Relaxed crystal structures

Na2La2Ti2GeO10 (I4/mmm), relaxed in r2SCAN:
{"group": "I4/mmm", "cell": {"a": 3.806, "c": 28.565}, "sites": [["Na", "4e", 0, 0, 0.2887], ["La", "4e", 0, 0, 0.4271], ["Ge", "2a", 0, 0, 0], ["Ti", "4e", 0, 0, 0.1483], ["O", "4c", 0, 0.5, 0], ["O", "4e", 0, 0, 0.0641], ["O", "4e", 0, 0, 0.209], ["O", "8g", 0, 0.5, 0.1328]]}

La2Ag2Ti2GeO10 (I4/mmm), relaxed in r2SCAN:
{"group": "I4/mmm", "cell": {"a": 3.792, "c": 28.97}, "sites": [["Ag", "4e", 0, 0, 0.2867], ["La", "4e", 0, 0, 0.4279], ["Ge", "2a", 0, 0, 0], ["Ti", "4e", 0, 0, 0.1471], ["O", "4c", 0, 0.5, 0], ["O", "4e", 0, 0, 0.0634], ["O", "4e", 0, 0, 0.2076], ["O", "8g", 0, 0.5, 0.1308]]}

K2La2AlNb2O10 (I4/mmm), relaxed in r2SCAN:
{"group": "I4/mmm", "cell": {"a": 3.947, "c": 29.252}, "sites": [["K", "4e", 0, 0, 0.2929], ["La", "4e", 0, 0, 0.4367], ["Al", "2a", 0, 0, 0], ["Nb", "4e", 0, 0, 0.1364], ["O", "4c", 0, 0.5, 0], ["O", "4e", 0, 0, 0.0626], ["O", "4e", 0, 0, 0.1995], ["O", "8g", 0, 0.5, 0.1254]]}

Na2La2AlNb2O10 (I4/mmm), relaxed in r2SCAN:
{"group": "I4/mmm", "cell": {"a": 3.913, "c": 28.121}, "sites": [["Na", "4e", 0, 0, 0.2891], ["La", "4e", 0, 0, 0.434], ["Al", "2a", 0, 0, 0], ["Nb", "4e", 0, 0, 0.1434], ["O", "4c", 0, 0.5, 0], ["O", "4e", 0, 0, 0.0656], ["O", "4e", 0, 0, 0.2088], ["O", "8g", 0, 0.5, 0.1314]]}

Na2La2AlV2O10 (I4/mmm), relaxed in r2SCAN:
{"group": "I4/mmm", "cell": {"a": 3.772, "c": 27.24}, "sites": [["Na", "4e", 0, 0, 0.2942], ["La", "4e", 0, 0, 0.4301], ["Al", "2a", 0, 0, 0], ["V", "4e", 0, 0, 0.1479], ["O", "4c", 0, 0.5, 0], ["O", "4e", 0, 0, 0.0697], ["O", "4e", 0, 0, 0.2096], ["O", "8g", 0, 0.5, 0.1382]]}

Na2La2Ti2SiO10 (I4/mmm), relaxed in r2SCAN:
{"group": "I4/mmm", "cell": {"a": 3.748, "c": 28.659}, "sites": [["Na", "4e", 0, 0, 0.288], ["La", "4e", 0, 0, 0.4298], ["Si", "2a", 0, 0, 0], ["Ti", "4e", 0, 0, 0.1477], ["O", "4c", 0, 0.5, 0], ["O", "4e", 0, 0, 0.0596], ["O", "4e", 0, 0, 0.2084], ["O", "8g", 0, 0.5, 0.1309]]}

Na2La2V2SiO10 (I4/mmm), relaxed in r2SCAN:
{"group": "I4/mmm", "cell": {"a": 3.754, "c": 27.663}, "sites": [["Na", "4e", 0, 0, 0.294], ["La", "4e", 0, 0, 0.4276], ["Si", "2a", 0, 0, 0], ["V", "4e", 0, 0, 0.1503], ["O", "4c", 0, 0.5, 0], ["O", "4e", 0, 0, 0.0618], ["O", "4e", 0, 0, 0.2106], ["O", "8g", 0, 0.5, 0.1344]]}

Na2La2Mn2AlO10 (I4/mmm), relaxed in r2SCAN:
{"group": "I4/mmm", "cell": {"a": 3.736, "c": 27.374}, "sites": [["Na", "4e", 0, 0, 0.2935], ["La", "4e", 0, 0, 0.4288], ["Al", "2a", 0, 0, 0], ["Mn", "4e", 0, 0, 0.1475], ["O", "4c", 0, 0.5, 0], ["O", "4e", 0, 0, 0.0705], ["O", "4e", 0, 0, 0.2096], ["O", "8g", 0, 0.5, 0.1372]]}

Na2La2Mn2AlO10 (I4mm), relaxed in r2SCAN:
{"group": "I4mm", "cell": {"a": 3.731, "c": 27.172}, "sites": [["La", "2a", 0, 0, 0.5717], ["La", "2a", 0, 0, 0.7117], ["Na", "2a", 0, 0, 0.4287], ["Na", "2a", 0, 0, 0.3062], ["Mn", "2a", 0, 0, -0.0015], ["Mn", "2a", 0, 0, 0.8628], ["Al", "2a", 0, 0, 0.1449], ["O", "2a", 0, 0, 0.0734], ["O", "2a", 0, 0, 0.2169], ["O", "2a", 0, 0, 0.935], ["O", "2a", 0, 0, 0.7965], ["O", "4b", 0, 0.5, 0.007], ["O", "4b", 0, 0.5, 0.1445], ["O", "4b", 0, 0.5, 0.8661]]}

Na2La2Mn2AlO10 (I4/mmm), relaxed in r2SCAN:
{"group": "I4/mmm", "cell": {"a": 3.823, "c": 26.739}, "sites": [["Na", "4d", 0, 0.5, 0.25], ["La", "4e", 0, 0, 0.427], ["Al", "2a", 0, 0, 0], ["Mn", "4e", 0, 0, 0.146], ["O", "4c", 0, 0.5, 0], ["O", "4e", 0, 0, 0.0701], ["O", "4e", 0, 0, 0.2105], ["O", "8g", 0, 0.5, 0.1355]]}
